Relaxed crystal structures

NbCuSiSb (P4/nmm), relaxed in r2SCAN+rVV10:
{"group": "P4/nmm", "origin": 2, "cell": {"a": 3.394, "c": 11.288}, "sites": [["Nb", "2c", 0.25, 0.25, 0.1788], ["Cu", "2c", 0.25, 0.25, 0.4495], ["Si", "2c", 0.25, 0.25, 0.9427], ["Sb", "2c", 0.25, 0.25, 0.6788]]}

NbCuSiSb (P4/nmm), relaxed in r2SCAN+rVV10:
{"group": "P4/nmm", "origin": 2, "cell": {"a": 3.628, "c": 10.271}, "sites": [["Nb", "2c", 0.25, 0.25, 0.1897], ["Cu", "2b", 0.75, 0.25, 0.5], ["Si", "2a", 0.75, 0.25, 0], ["Sb", "2c", 0.25, 0.25, 0.6908]]}

NbCuSi (P4/nmm), no spin, relaxed in r2SCAN+rVV10:
{"group": "P4/nmm", "origin": 2, "cell": {"a": 3.553, "c": 6.573}, "sites": [["Nb", "2c", 0.25, 0.25, 0.6376], ["Cu", "2a", 0.75, 0.25, 0], ["Si", "2c", 0.25, 0.25, 0.2402]]}

NbCuSiSb (P4/nmm), relaxed in r2SCAN+rVV10:
{"group": "P4/nmm", "origin": 2, "cell": {"a": 3.556, "c": 22.226}, "sites": [["Nb", "2c", 0.25, 0.25, 0.0416], ["Si", "2c", 0.25, 0.25, 0.9241], ["Cu", "4f", 0.75, 0.25, 0.1475], ["Si", "2c", 0.25, 0.25, 0.2168], ["Nb", "2c", 0.25, 0.25, 0.7437], ["Sb", "2c", 0.25, 0.25, 0.3363], ["Sb", "2c", 0.25, 0.25, 0.5355]]}

NbCuSiSb (Cmcm), relaxed in r2SCAN+rVV10:
{"group": "Cmcm", "cell": {"a": 3.567, "b": 43.833, "c": 3.663}, "sites": [["Si", "4c", 0, 0.017, 0.25], ["Nb", "4c", 0, 0.4694, 0.25], ["Nb", "4c", 0, 0.0759, 0.25], ["Si", "4c", 0, 0.4093, 0.25], ["Cu", "4c", 0, 0.6262, 0.25], ["Cu", "4c", 0, 0.8731, 0.25], ["Sb", "4c", 0, 0.1701, 0.25], ["Sb", "4c", 0, 0.2674, 0.25]]}

NbCuSiSb (Cmcm), relaxed in r2SCAN+rVV10:
{"group": "Cmcm", "cell": {"a": 3.575, "b": 221.709, "c": 3.594}, "sites": [["Si", "4c", 0, 0.0034, 0.25], ["Nb", "4c", 0, 0.4938, 0.25], ["Nb", "4c", 0, 0.0149, 0.25], ["Si", "4c", 0, 0.4818, 0.25], ["Cu", "4c", 0, 0.5254, 0.25], ["Cu", "4c", 0, 0.9746, 0.25], ["Si", "4c", 0, 0.0325, 0.25], ["Nb", "4c", 0, 0.464, 0.25], ["Nb", "4c", 0, 0.0442, 0.25], ["Si", "4c", 0, 0.4522, 0.25], ["Cu", "4c", 0, 0.5548, 0.25], ["Cu", "4c", 0, 0.9451, 0.25], ["Si", "4c", 0, 0.0619, 0.25], ["Nb", "4c", 0, 0.4345, 0.25], ["Nb", "4c", 0, 0.0737, 0.25], ["Si", "4c", 0, 0.4228, 0.25], ["Cu", "4c", 0, 0.5843, 0.25], ["Cu", "4c", 0, 0.9157, 0.25], ["Si", "4c", 0, 0.0914, 0.25], ["Nb", "4c", 0, 0.4051, 0.25], ["Nb", "4c", 0, 0.1031, 0.25], ["Si", "4c", 0, 0.3933, 0.25], ["Cu", "4c", 0, 0.6138, 0.25], ["Cu", "4c", 0, 0.8862, 0.25], ["Si", "4c", 0, 0.1209, 0.25], ["Nb", "4c", 0, 0.3757, 0.25], ["Nb", "4c", 0, 0.1328, 0.25], ["Si", "4c", 0, 0.364, 0.25], ["Cu", "4c", 0, 0.6431, 0.25], ["Cu", "4c", 0, 0.8569, 0.25], ["Sb", "4c", 0, 0.1518, 0.25], ["Sb", "4c", 0, 0.3355, 0.25], ["Sb", "4c", 0, 0.1715, 0.25], ["Sb", "4c", 0, 0.3149, 0.25], ["Sb", "4c", 0, 0.1922, 0.25], ["Sb", "4c", 0, 0.2944, 0.25], ["Sb", "4c", 0, 0.2126, 0.25], ["Sb", "4c", 0, 0.274, 0.25], ["Sb", "4c", 0, 0.233, 0.25], ["Sb", "4c", 0, 0.2535, 0.25]]}

NbCuSiSb (P2), relaxed in r2SCAN+rVV10:
{"group": "P2", "cell": {"a": 5.022, "b": 6.54, "c": 45.341, "beta": 93.92}, "sites": [["Cu", "1a", 0, 0, 0], ["Cu", "1c", 0.5, 0, 0], ["Nb", "2e", 0.7673, 0.6382, 0.0278], ["Si", "2e", 0.7673, 0.2399, 0.0278], ["Nb", "2e", 0.2672, 0.3617, 0.0278], ["Si", "2e", 0.2673, 0.76, 0.0278], ["Cu", "2e", 0.0345, 0, 0.0556], ["Cu", "2e", 0.5345, 0, 0.0556], ["Nb", "2e", 0.3016, 0.638, 0.0833], ["Si", "2e", 0.302, 0.2403, 0.0835], ["Nb", "2e", 0.8017, 0.3618, 0.0834], ["Si", "2e", 0.8017, 0.7596, 0.0835], ["Cu", "2e", 0.069, 0, 0.1112], ["Cu", "2e", 0.5691, -0.0001, 0.1113], ["Nb", "2e", 0.8361, 0.6381, 0.1391], ["Si", "2e", 0.8366, 0.2402, 0.1391], ["Nb", "2e", 0.3366, 0.3614, 0.1391], ["Si", "2e", 0.3361, 0.7595, 0.1391], ["Cu", "2e", 0.1038, 0.0001, 0.1668], ["Cu", "2e", 0.6035, -0.0001, 0.1668], ["Nb", "2e", 0.3705, 0.6374, 0.1944], ["Si", "2e", 0.372, 0.2373, 0.1949], ["Nb", "2e", 0.8707, 0.3628, 0.1945], ["Si", "2e", 0.8704, 0.7629, 0.1948], ["Cu", "2e", 0.1373, 0.0013, 0.2229], ["Cu", "2e", 0.6403, 0.0011, 0.2239], ["Nb", "2e", 0.8945, 0.6456, 0.249], ["Si", "2e", 0.9247, 0.254, 0.2526], ["Nb", "2e", 0.4153, 0.357, 0.2493], ["Si", "2e", 0.3906, 0.7496, 0.2517], ["Cu", "2e", 0.1642, -0.0074, 0.2791], ["Sb", "2e", 0.667, 0.0167, 0.291], ["Sb", "2e", 0.6651, 0.5179, 0.3038], ["Sb", "2e", 0.1798, -0.0956, 0.3388], ["Sb", "2e", 0.1, 0.3532, 0.3418], ["Sb", "2e", 0.6316, -0.0926, 0.3825], ["Sb", "2e", 0.7258, 0.3527, 0.3869], ["Sb", "2e", 0.2638, -0.1205, 0.4294], ["Sb", "2e", 0.1542, 0.3231, 0.4318], ["Sb", "2e", 0.6793, -0.1273, 0.4765], ["Sb", "2e", 0.7878, 0.3176, 0.4774]]}

NbCuSiSb (P1), relaxed in r2SCAN+rVV10:
{"group": "P1", "cell": {"a": 5.022, "b": 5.051, "c": 58.231, "alpha": 91.65, "beta": 88.11, "gamma": 89.51}, "sites": [["Sb", "1a", 0.25, 0.25, 0], ["Sb", "1a", 0.7515, 0.775, -0.0004], ["Cu", "1a", -0.0132, 0.023, 0.0335], ["Cu", "1a", 0.4872, 0.5234, 0.0329], ["Cu", "1a", 0.4869, 0.0237, 0.0342], ["Cu", "1a", -0.0124, 0.5256, 0.0331], ["Si", "1a", 0.2268, 0.7807, 0.0604], ["Si", "1a", 0.7278, 0.2854, 0.0604], ["Nb", "1a", 0.2216, 0.2866, 0.0733], ["Nb", "1a", 0.7228, 0.7879, 0.0733], ["Nb", "1a", 0.2096, 0.7978, 0.1051], ["Nb", "1a", 0.7101, 0.2976, 0.1051], ["Si", "1a", 0.2048, 0.3022, 0.1185], ["Si", "1a", 0.7045, 0.802, 0.1185], ["Cu", "1a", -0.0559, 0.0612, 0.1457], ["Cu", "1a", 0.4442, 0.5612, 0.1457], ["Cu", "1a", 0.4442, 0.0612, 0.1458], ["Cu", "1a", -0.0559, 0.5613, 0.1458], ["Si", "1a", 0.1836, 0.8205, 0.1733], ["Si", "1a", 0.6836, 0.3204, 0.1733], ["Nb", "1a", 0.1788, 0.3248, 0.186], ["Nb", "1a", 0.6787, 0.8246, 0.186], ["Nb", "1a", 0.1657, 0.8357, 0.2192], ["Nb", "1a", 0.6659, 0.3358, 0.2192], ["Si", "1a", 0.1618, 0.3393, 0.2299], ["Si", "1a", 0.6616, 0.8394, 0.2299], ["Si", "1a", -0.0982, 0.098, 0.2557], ["Si", "1a", 0.4017, 0.598, 0.2557], ["Nb", "1a", 0.3976, 0.1016, 0.2665], ["Nb", "1a", -0.1024, 0.6016, 0.2665], ["Nb", "1a", -0.1152, 0.1127, 0.2997], ["Nb", "1a", 0.3848, 0.6127, 0.2997], ["Si", "1a", 0.3798, 0.117, 0.3124], ["Si", "1a", -0.1202, 0.617, 0.3124], ["Cu", "1a", 0.1192, 0.3762, 0.34], ["Cu", "1a", 0.6192, 0.8762, 0.34], ["Cu", "1a", 0.1193, 0.8762, 0.3399], ["Cu", "1a", 0.6193, 0.3762, 0.3399], ["Si", "1a", -0.1413, 0.1353, 0.3671], ["Si", "1a", 0.3588, 0.6353, 0.3671], ["Nb", "1a", 0.3534, 0.1399, 0.3808], ["Nb", "1a", -0.1465, 0.6399, 0.3808], ["Nb", "1a", -0.1588, 0.1502, 0.412], ["Nb", "1a", 0.3414, 0.6503, 0.412], ["Si", "1a", 0.336, 0.1549, 0.4256], ["Si", "1a", -0.1639, 0.6548, 0.4256], ["Cu", "1a", 0.0756, 0.4139, 0.4529], ["Cu", "1a", 0.5755, 0.914, 0.4528], ["Cu", "1a", 0.0756, 0.9139, 0.4527], ["Cu", "1a", 0.5756, 0.4139, 0.4527], ["Si", "1a", -0.1851, 0.173, 0.48], ["Si", "1a", 0.3153, 0.6731, 0.48], ["Nb", "1a", 0.3097, 0.1776, 0.4934], ["Nb", "1a", -0.1899, 0.6774, 0.4934], ["Nb", "1a", -0.2019, 0.1886, 0.5252], ["Nb", "1a", 0.2969, 0.6873, 0.5251], ["Si", "1a", 0.292, 0.1898, 0.5381], ["Si", "1a", -0.207, 0.6945, 0.5381], ["Cu", "1a", 0.033, 0.4522, 0.565], ["Cu", "1a", 0.5325, 0.9518, 0.5656], ["Cu", "1a", 0.0321, 0.9496, 0.5654], ["Cu", "1a", 0.5328, 0.4516, 0.5643], ["Sb", "1a", -0.2304, 0.2257, 0.5985], ["Sb", "1a", 0.2683, 0.6999, 0.5989], ["Sb", "1a", -0.1716, 0.8048, 0.6382], ["Sb", "1a", 0.2666, 1.1194, 0.6563], ["Sb", "1a", -0.1466, 0.4693, 0.6781], ["Sb", "1a", 0.2633, 0.7972, 0.6975], ["Sb", "1a", 0.8513, 1.1014, 0.723], ["Sb", "1a", 0.2464, 0.4167, 0.7464], ["Sb", "1a", 0.8299, 0.7631, 0.764], ["Sb", "1a", 0.2184, 1.085, 0.7877], ["Sb", "1a", 0.7991, 0.3908, 0.8109], ["Sb", "1a", 0.1878, 0.7128, 0.8346], ["Sb", "1a", 0.7715, 1.0593, 0.8522], ["Sb", "1a", 0.1668, 0.3745, 0.8755], ["Sb", "1a", 0.7557, 0.6787, 0.9011], ["Sb", "1a", 0.1657, 1.0069, 0.9205], ["Sb", "1a", 0.7529, 0.3564, 0.9423], ["Sb", "1a", 0.1907, 0.6715, 0.9604]]}

NbCuSiSb (Pmmn), relaxed in r2SCAN+rVV10:
{"group": "Pmmn", "origin": 2, "cell": {"a": 3.589, "b": 3.545, "c": 21.535}, "sites": [["Cu", "2b", 0.25, 0.75, -0.0003], ["Si", "2a", 0.25, 0.25, 0.0734], ["Nb", "2a", 0.25, 0.25, 0.8908], ["Nb", "2a", 0.25, 0.25, 0.1951], ["Si", "2a", 0.25, 0.25, 0.7695], ["Cu", "2b", 0.25, 0.75, 0.3027], ["Sb", "2b", 0.25, 0.75, 0.6483], ["Sb", "2b", 0.25, 0.75, 0.4405]]}

Nb2Cu2Si2Sb (Pmmn), no spin, relaxed in r2SCAN+rVV10:
{"group": "Pmmn", "origin": 2, "cell": {"a": 3.597, "b": 3.569, "c": 17.111}, "sites": [["Cu", "2b", 0.25, 0.75, -0.0004], ["Si", "2a", 0.25, 0.25, 0.0921], ["Nb", "2a", 0.25, 0.25, 0.8632], ["Nb", "2a", 0.25, 0.25, 0.245], ["Si", "2a", 0.25, 0.25, 0.7118], ["Cu", "2b", 0.25, 0.75, 0.3791], ["Sb", "2b", 0.25, 0.75, 0.5698]]}

NbCuSiSb (Cmcm), relaxed in r2SCAN+rVV10:
{"group": "Cmcm", "cell": {"a": 3.369, "b": 22.895, "c": 3.621}, "sites": [["Si", "4c", 0, 0.0322, 0.25], ["Nb", "4c", 0, 0.4365, 0.25], ["Sb", "4c", 0, 0.1557, 0.25], ["Cu", "4c", 0, 0.7528, 0.25]]}

NbSiSb (P4/nmm), no spin, relaxed in r2SCAN+rVV10:
{"group": "P4/nmm", "origin": 2, "cell": {"a": 3.646, "c": 8.19}, "sites": [["Nb", "2c", 0.25, 0.25, 0.2395], ["Si", "2a", 0.75, 0.25, 0], ["Sb", "2c", 0.25, 0.25, 0.616]]}

NbCuSiSb (Cmcm), relaxed in r2SCAN+rVV10:
{"group": "Cmcm", "cell": {"a": 3.641, "b": 198.771, "c": 3.639}, "sites": [["Cu", "4c", 0, 0.5043, 0.25], ["Cu", "4c", 0, 0.9957, 0.25], ["Cu", "4c", 0, 0.013, 0.25], ["Cu", "4c", 0, 0.487, 0.25], ["Cu", "4c", 0, 0.5216, 0.25], ["Cu", "4c", 0, 0.9784, 0.25], ["Cu", "4c", 0, 0.0303, 0.25], ["Cu", "4c", 0, 0.4697, 0.25], ["Cu", "4c", 0, 0.5391, 0.25], ["Cu", "4c", 0, 0.9609, 0.25], ["Sb", "4c", 0, 0.0487, 0.25], ["Nb", "4c", 0, 0.4454, 0.25], ["Si", "4c", 0, 0.5644, 0.25], ["Si", "4c", 0, 0.9357, 0.25], ["Nb", "4c", 0, 0.0743, 0.25], ["Sb", "4c", 0, 0.4198, 0.25], ["Sb", "4c", 0, 0.0898, 0.25], ["Nb", "4c", 0, 0.4042, 0.25], ["Si", "4c", 0, 0.6056, 0.25], ["Si", "4c", 0, 0.8944, 0.25], ["Nb", "4c", 0, 0.1155, 0.25], ["Sb", "4c", 0, 0.3785, 0.25], ["Sb", "4c", 0, 0.131, 0.25], ["Nb", "4c", 0, 0.363, 0.25], ["Si", "4c", 0, 0.6469, 0.25], ["Si", "4c", 0, 0.8531, 0.25], ["Nb", "4c", 0, 0.1568, 0.25], ["Sb", "4c", 0, 0.3373, 0.25], ["Sb", "4c", 0, 0.1723, 0.25], ["Nb", "4c", 0, 0.3217, 0.25], ["Si", "4c", 0, 0.6881, 0.25], ["Si", "4c", 0, 0.8119, 0.25], ["Nb", "4c", 0, 0.198, 0.25], ["Sb", "4c", 0, 0.296, 0.25], ["Sb", "4c", 0, 0.2135, 0.25], ["Nb", "4c", 0, 0.2805, 0.25], ["Si", "4c", 0, 0.7294, 0.25], ["Si", "4c", 0, 0.7706, 0.25], ["Nb", "4c", 0, 0.2392, 0.25], ["Sb", "4c", 0, 0.2548, 0.25]]}

NbCuSiSb (P4/nmm), relaxed in r2SCAN+rVV10:
{"group": "P4/nmm", "origin": 2, "cell": {"a": 3.631, "c": 100.358}, "sites": [["Nb", "2c", 0.25, 0.25, 0.0094], ["Si", "2c", 0.25, 0.25, 0.9834], ["Cu", "4f", 0.75, 0.25, 0.032], ["Cu", "2c", 0.25, 0.25, 0.0494], ["Cu", "2c", 0.25, 0.25, 0.9503], ["Cu", "4f", 0.75, 0.25, 0.0667], ["Cu", "2c", 0.25, 0.25, 0.0839], ["Cu", "2c", 0.25, 0.25, 0.9159], ["Cu", "4f", 0.75, 0.25, 0.1014], ["Sb", "2c", 0.25, 0.25, 0.1206], ["Sb", "2c", 0.25, 0.25, 0.859], ["Nb", "2c", 0.25, 0.25, 0.1531], ["Si", "4f", 0.75, 0.25, 0.1725], ["Nb", "2c", 0.25, 0.25, 0.8078], ["Sb", "2c", 0.25, 0.25, 0.204], ["Sb", "2c", 0.25, 0.25, 0.777], ["Nb", "2c", 0.25, 0.25, 0.2349], ["Si", "4f", 0.75, 0.25, 0.2545], ["Nb", "2c", 0.25, 0.25, 0.7259], ["Sb", "2c", 0.25, 0.25, 0.2859], ["Sb", "2c", 0.25, 0.25, 0.6951], ["Nb", "2c", 0.25, 0.25, 0.3168], ["Si", "4f", 0.75, 0.25, 0.3363], ["Nb", "2c", 0.25, 0.25, 0.6441], ["Sb", "2c", 0.25, 0.25, 0.3678], ["Sb", "2c", 0.25, 0.25, 0.6133], ["Nb", "2c", 0.25, 0.25, 0.3986], ["Si", "4f", 0.75, 0.25, 0.4182], ["Nb", "2c", 0.25, 0.25, 0.5623], ["Sb", "2c", 0.25, 0.25, 0.4496], ["Sb", "2c", 0.25, 0.25, 0.5314], ["Nb", "2c", 0.25, 0.25, 0.4804], ["Si", "2b", 0.75, 0.25, 0.5]]}

NbCuSiSb (Pmmn), relaxed in r2SCAN+rVV10:
{"group": "Pmmn", "origin": 2, "cell": {"a": 3.644, "b": 3.641, "c": 99.085}, "sites": [["Cu", "2a", 0.25, 0.25, 0], ["Cu", "2b", 0.25, 0.75, 0.0174], ["Cu", "2b", 0.25, 0.75, 0.9826], ["Cu", "2a", 0.25, 0.25, 0.0348], ["Cu", "2a", 0.25, 0.25, 0.9653], ["Cu", "2b", 0.25, 0.75, 0.052], ["Cu", "2b", 0.25, 0.75, 0.9479], ["Cu", "2a", 0.25, 0.25, 0.0698], ["Cu", "2a", 0.25, 0.25, 0.9306], ["Si", "2b", 0.25, 0.75, 0.0869], ["Cu", "2b", 0.25, 0.75, 0.9133], ["Nb", "2a", 0.25, 0.25, 0.1065], ["Sb", "2a", 0.25, 0.25, 0.8823], ["Sb", "2a", 0.25, 0.25, 0.1369], ["Nb", "2a", 0.25, 0.25, 0.8507], ["Si", "2b", 0.25, 0.75, 0.169], ["Si", "2b", 0.25, 0.75, 0.831], ["Nb", "2a", 0.25, 0.25, 0.1889], ["Sb", "2a", 0.25, 0.25, 0.7991], ["Sb", "2a", 0.25, 0.25, 0.22], ["Nb", "2a", 0.25, 0.25, 0.7679], ["Si", "2b", 0.25, 0.75, 0.2519], ["Si", "2b", 0.25, 0.75, 0.7481], ["Nb", "2a", 0.25, 0.25, 0.2717], ["Sb", "2a", 0.25, 0.25, 0.7163], ["Sb", "2a", 0.25, 0.25, 0.3028], ["Nb", "2a", 0.25, 0.25, 0.6852], ["Si", "2b", 0.25, 0.75, 0.3346], ["Si", "2b", 0.25, 0.75, 0.6654], ["Nb", "2a", 0.25, 0.25, 0.3544], ["Sb", "2a", 0.25, 0.25, 0.6336], ["Sb", "2a", 0.25, 0.25, 0.3855], ["Nb", "2a", 0.25, 0.25, 0.6025], ["Si", "2b", 0.25, 0.75, 0.4173], ["Si", "2b", 0.25, 0.75, 0.5827], ["Nb", "2a", 0.25, 0.25, 0.4371], ["Sb", "2a", 0.25, 0.25, 0.5509], ["Sb", "2a", 0.25, 0.25, 0.4682], ["Nb", "2a", 0.25, 0.25, 0.5198], ["Si", "2b", 0.25, 0.75, 0.5]]}

NbCuSiSb (P4mm), relaxed in r2SCAN+rVV10:
{"group": "P4mm", "cell": {"a": 3.641, "c": 99.307}, "sites": [["Si", "2c", 0.5, 0, 0], ["Nb", "1a", 0, 0, 0.0199], ["Sb", "1b", 0.5, 0.5, 0.0321], ["Sb", "1a", 0, 0, 0.0512], ["Nb", "1b", 0.5, 0.5, 0.063], ["Si", "2c", 0.5, 0, 0.0828], ["Nb", "1a", 0, 0, 0.1025], ["Sb", "1b", 0.5, 0.5, 0.1145], ["Sb", "1a", 0, 0, 0.1336], ["Nb", "1b", 0.5, 0.5, 0.1456], ["Si", "2c", 0.5, 0, 0.1653], ["Nb", "1a", 0, 0, 0.1851], ["Sb", "1b", 0.5, 0.5, 0.197], ["Sb", "1a", 0, 0, 0.2162], ["Nb", "1b", 0.5, 0.5, 0.2281], ["Si", "2c", 0.5, 0, 0.2479], ["Nb", "1a", 0, 0, 0.2676], ["Sb", "1b", 0.5, 0.5, 0.2796], ["Sb", "1a", 0, 0, 0.2987], ["Nb", "1b", 0.5, 0.5, 0.3107], ["Si", "2c", 0.5, 0, 0.3305], ["Nb", "1a", 0, 0, 0.3502], ["Sb", "1b", 0.5, 0.5, 0.3622], ["Sb", "1a", 0, 0, 0.3813], ["Nb", "1b", 0.5, 0.5, 0.3933], ["Si", "2c", 0.5, 0, 0.413], ["Nb", "1a", 0, 0, 0.4328], ["Sb", "1b", 0.5, 0.5, 0.4447], ["Sb", "1a", 0, 0, 0.4639], ["Nb", "1b", 0.5, 0.5, 0.4758], ["Si", "2c", 0.5, 0, 0.4956], ["Nb", "1a", 0, 0, 0.5153], ["Sb", "1b", 0.5, 0.5, 0.5273], ["Sb", "1a", 0, 0, 0.5464], ["Nb", "1b", 0.5, 0.5, 0.5584], ["Si", "2c", 0.5, 0, 0.5782], ["Nb", "1a", 0, 0, 0.5979], ["Sb", "1b", 0.5, 0.5, 0.6099], ["Sb", "1a", 0, 0, 0.629], ["Nb", "1b", 0.5, 0.5, 0.641], ["Si", "2c", 0.5, 0, 0.6608], ["Nb", "1a", 0, 0, 0.6805], ["Sb", "1b", 0.5, 0.5, 0.6925], ["Sb", "1a", 0, 0, 0.7116], ["Nb", "1b", 0.5, 0.5, 0.7235], ["Si", "2c", 0.5, 0, 0.7434], ["Nb", "1a", 0, 0, 0.763], ["Sb", "1b", 0.5, 0.5, 0.7756], ["Sb", "1a", 0, 0, 0.7951], ["Nb", "1b", 0.5, 0.5, 0.8059], ["Cu", "2c", 0.5, 0, 0.8259], ["Cu", "1a", 0, 0, 0.8433], ["Cu", "1b", 0.5, 0.5, 0.8432], ["Cu", "2c", 0.5, 0, 0.8605], ["Cu", "1a", 0, 0, 0.8778], ["Cu", "1b", 0.5, 0.5, 0.8779], ["Cu", "2c", 0.5, 0, 0.8952], ["Cu", "1a", 0, 0, 0.9125], ["Cu", "1b", 0.5, 0.5, 0.9125], ["Cu", "2c", 0.5, 0, 0.9298], ["Cu", "1a", 0, 0, 0.9471], ["Cu", "1b", 0.5, 0.5, 0.9472], ["Cu", "2c", 0.5, 0, 0.9644], ["Cu", "1a", 0, 0, 0.9817], ["Cu", "1b", 0.5, 0.5, 0.9834]]}

NbCuSiSb (Cmcm), relaxed in r2SCAN+rVV10:
{"group": "Cmcm", "cell": {"a": 3.676, "b": 19.583, "c": 3.68}, "sites": [["Si", "4c", 0, 0.0468, 0.25], ["Cu", "4c", 0, 0.4587, 0.25], ["Nb", "4c", 0, 0.6435, 0.25], ["Sb", "4c", 0, 0.7984, 0.25]]}

NbCuSiSb (Cmcm), relaxed in r2SCAN:
{"group": "Cmcm", "cell": {"a": 3.651, "b": 199.512, "c": 3.648}, "sites": [["Cu", "4c", 0, 0.5044, 0.25], ["Cu", "4c", 0, 0.9957, 0.25], ["Cu", "4c", 0, 0.013, 0.25], ["Cu", "4c", 0, 0.487, 0.25], ["Cu", "4c", 0, 0.5217, 0.25], ["Cu", "4c", 0, 0.9783, 0.25], ["Cu", "4c", 0, 0.0304, 0.25], ["Cu", "4c", 0, 0.4696, 0.25], ["Cu", "4c", 0, 0.5392, 0.25], ["Cu", "4c", 0, 0.9608, 0.25], ["Sb", "4c", 0, 0.0488, 0.25], ["Nb", "4c", 0, 0.4452, 0.25], ["Si", "4c", 0, 0.5645, 0.25], ["Si", "4c", 0, 0.9355, 0.25], ["Nb", "4c", 0, 0.0744, 0.25], ["Sb", "4c", 0, 0.4197, 0.25], ["Sb", "4c", 0, 0.0899, 0.25], ["Nb", "4c", 0, 0.4041, 0.25], ["Si", "4c", 0, 0.6058, 0.25], ["Si", "4c", 0, 0.8942, 0.25], ["Nb", "4c", 0, 0.1156, 0.25], ["Sb", "4c", 0, 0.3784, 0.25], ["Sb", "4c", 0, 0.1312, 0.25], ["Nb", "4c", 0, 0.3629, 0.25], ["Si", "4c", 0, 0.647, 0.25], ["Si", "4c", 0, 0.853, 0.25], ["Nb", "4c", 0, 0.1568, 0.25], ["Sb", "4c", 0, 0.3372, 0.25], ["Sb", "4c", 0, 0.1724, 0.25], ["Nb", "4c", 0, 0.3217, 0.25], ["Si", "4c", 0, 0.6882, 0.25], ["Si", "4c", 0, 0.8118, 0.25], ["Nb", "4c", 0, 0.198, 0.25], ["Sb", "4c", 0, 0.296, 0.25], ["Sb", "4c", 0, 0.2136, 0.25], ["Nb", "4c", 0, 0.2805, 0.25], ["Si", "4c", 0, 0.7294, 0.25], ["Si", "4c", 0, 0.7706, 0.25], ["Nb", "4c", 0, 0.2392, 0.25], ["Sb", "4c", 0, 0.2548, 0.25]]}

NbCuSiSb (Cmcm), relaxed in r2SCAN+rVV10:
{"group": "Cmcm", "cell": {"a": 3.641, "b": 79.825, "c": 3.636}, "sites": [["Nb", "4c", 0, 0.0715, 0.25], ["Nb", "4c", 0, 0.1741, 0.25], ["Nb", "4c", 0, 0.2768, 0.25], ["Nb", "4c", 0, 0.3795, 0.25], ["Cu", "4c", 0, 0.0108, 0.25], ["Cu", "4c", 0, 0.4891, 0.25], ["Cu", "4c", 0, 0.5327, 0.25], ["Cu", "4c", 0, 0.9672, 0.25], ["Si", "4c", 0, 0.5958, 0.25], ["Si", "4c", 0, 0.6986, 0.25], ["Si", "4c", 0, 0.8014, 0.25], ["Si", "4c", 0, 0.9042, 0.25], ["Sb", "4c", 0, 0.1353, 0.25], ["Sb", "4c", 0, 0.2381, 0.25], ["Sb", "4c", 0, 0.3409, 0.25], ["Sb", "4c", 0, 0.4433, 0.25]]}
